Relaxed structures: Fm-3m CaSe(100) on Fm-3m MgS(100)

4 cells of CaSe(100) on 5 of MgS(100), with [01-1] along [01-3]; the film is strained by −2.2% and −2.2% in the plane and +0.9% along its normal. The learned potential PET-MAD placed the film on the substrate, for up to three pairs of terminations. DFT then relaxed up to 6 Å on each side of the interface, with the rest of the substrate held and the rest of the film rigid, and the same atoms of each slab alone.

The interface (28 Ca, 35 Mg, 35 S and 28 Se atoms), relaxed in r2SCAN+rVV10:
126
Lattice="3.6629 7.3259 0 -7.3259 3.6629 0 0 0 50.4" pbc="T T F"
S -1.833 1.828 6.811
S -5.496 5.491 6.811
S -1.833 5.491 6.811
S 1.83 5.491 6.811
S -1.833 9.153 6.811
Mg -3.666 3.662 6.994
Mg -0.003 3.662 6.994
Mg -3.666 7.325 6.994
Mg -0.003 7.325 6.994
Mg 3.66 7.325 6.994
Mg -1.832 1.831 9.422
Mg -5.495 5.494 9.422
Mg -1.832 5.494 9.422
Mg 1.831 5.494 9.422
Mg -1.832 9.156 9.422
S -3.664 3.66 9.502
S -0.001 3.66 9.502
S -3.664 7.323 9.502
S -0.001 7.323 9.502
S -3.664 10.986 9.502
Mg 0 0 12.066
S -1.832 1.831 12.066
Mg -3.663 3.663 12.066
Mg 0 3.663 12.066
S -5.494 5.494 12.066
S -1.832 5.494 12.066
S 1.831 5.494 12.066
Mg -3.663 7.326 12.066
Mg 0 7.326 12.066
S -1.832 9.157 12.066
S 0 0 14.656
Mg -1.832 1.831 14.656
S -3.663 3.663 14.656
S 0 3.663 14.656
Mg -5.494 5.494 14.656
Mg -1.832 5.494 14.656
Mg 1.831 5.494 14.656
S -3.663 7.326 14.656
S 0 7.326 14.656
Mg -1.832 9.157 14.656
Mg 0 0 17.246
S -1.832 1.831 17.246
Mg -3.663 3.663 17.246
Mg 0 3.663 17.246
S -5.494 5.494 17.246
S -1.832 5.494 17.246
S 1.831 5.494 17.246
Mg -3.663 7.326 17.246
Mg 0 7.326 17.246
S -1.832 9.157 17.246
S -3.632 3.641 19.8
S -0.004 3.652 19.82
S -3.697 7.345 19.782
Mg -1.81 1.81 19.858
Mg -5.507 5.449 19.86
Mg -1.816 5.53 19.855
Mg 1.794 5.517 19.875
S 3.632 7.309 19.88
S 0.015 7.356 19.874
Mg -1.84 9.166 19.873
Mg -3.718 7.303 22.222
Mg 0.013 3.642 22.31
Mg -3.596 3.697 22.266
S -5.462 5.428 22.421
S -1.845 5.555 22.401
Mg -0.047 7.404 22.505
S -1.854 9.169 22.459
Mg -3.674 10.912 22.529
S -1.77 1.865 22.632
S 1.741 5.456 22.574
Se -0.222 8.196 25.632
Se -3.845 10.149 25.626
Ca -1.173 1.875 25.69
Ca 0.74 5.491 25.717
Ca -4.813 3.703 25.807
Se -2.076 4.579 25.778
Se -5.711 6.46 25.78
Ca -2.945 7.333 25.844
Se -1.143 1.847 28.694
Se -4.8 3.672 28.712
Ca -2.045 4.59 28.699
Se 0.705 5.521 28.695
Ca -5.726 6.435 28.7
Se -2.964 7.359 28.722
Ca -0.207 8.25 28.672
Ca -3.887 10.112 28.672
Ca -1.135 1.853 31.671
Ca -4.798 3.684 31.671
Se -2.051 4.6 31.671
Ca 0.697 5.516 31.671
Se -5.713 6.431 31.671
Ca -2.966 7.347 31.671
Se -0.219 8.263 31.671
Se -3.882 10.094 31.671
Se -1.135 1.853 34.658
Se -4.798 3.684 34.658
Ca -2.051 4.6 34.658
Se 0.697 5.516 34.658
Ca -5.713 6.431 34.658
Se -2.966 7.347 34.658
Ca -0.219 8.263 34.658
Ca -3.882 10.094 34.658
Ca -1.135 1.853 37.645
Ca -4.798 3.684 37.645
Se -2.051 4.6 37.645
Ca 0.697 5.516 37.645
Se -5.713 6.431 37.645
Ca -2.966 7.347 37.645
Se -0.219 8.263 37.645
Se -3.882 10.094 37.645
Se -1.135 1.855 40.601
Se -4.798 3.686 40.601
Ca -2.048 4.603 40.64
Se 0.696 5.518 40.601
Ca -5.711 6.434 40.64
Se -2.967 7.349 40.601
Ca -0.217 8.266 40.64
Ca -3.88 10.097 40.64
Ca -1.135 1.855 43.516
Ca -4.798 3.687 43.516
Ca 0.697 5.518 43.516
Ca -2.966 7.349 43.516
Se -2.05 4.602 43.638
Se -5.713 6.434 43.638
Se -0.219 8.265 43.638
Se -3.882 10.097 43.638

The strained slab of Fm-3m CaSe(100) alone (28 Ca and 28 Se atoms), relaxed in r2SCAN+rVV10:
56
Lattice="3.6629 7.3259 0 -7.3259 3.6629 0 0 0 32" pbc="T T F"
Se -2.06 4.601 7.024
Se -5.723 6.432 7.022
Se -0.23 8.265 7.024
Se -3.891 10.094 7.024
Ca -1.145 1.853 7.143
Ca -4.809 3.686 7.142
Ca 0.688 5.516 7.143
Ca -2.975 7.347 7.143
Ca -2.06 4.6 10.011
Ca -5.723 6.432 10.014
Ca -0.229 8.262 10.014
Ca -3.891 10.095 10.015
Se -1.145 1.855 10.057
Se -4.807 3.685 10.056
Se 0.686 5.515 10.057
Se -2.977 7.348 10.056
Ca -1.143 1.852 13.011
Ca -4.806 3.684 13.011
Se -2.059 4.599 13.011
Ca 0.688 5.515 13.011
Se -5.722 6.431 13.011
Ca -2.975 7.347 13.011
Se -0.227 8.262 13.011
Se -3.89 10.094 13.011
Se -1.143 1.852 15.997
Se -4.806 3.684 15.997
Ca -2.059 4.599 15.997
Se 0.688 5.515 15.997
Ca -5.722 6.431 15.997
Se -2.975 7.347 15.997
Ca -0.227 8.262 15.997
Ca -3.89 10.094 15.997
Ca -1.143 1.852 18.984
Ca -4.806 3.684 18.984
Se -2.059 4.599 18.984
Ca 0.688 5.515 18.984
Se -5.722 6.431 18.984
Ca -2.975 7.347 18.984
Se -0.227 8.262 18.984
Se -3.89 10.094 18.984
Se -1.144 1.855 21.94
Se -4.806 3.686 21.94
Se 0.688 5.518 21.94
Se -2.975 7.349 21.94
Ca -2.057 4.603 21.979
Ca -5.719 6.434 21.979
Ca -0.225 8.265 21.979
Ca -3.888 10.097 21.979
Ca -1.143 1.855 24.856
Ca -4.806 3.686 24.856
Ca 0.689 5.518 24.856
Ca -2.975 7.349 24.856
Se -2.059 4.602 24.977
Se -5.722 6.434 24.977
Se -0.227 8.265 24.977
Se -3.89 10.097 24.977
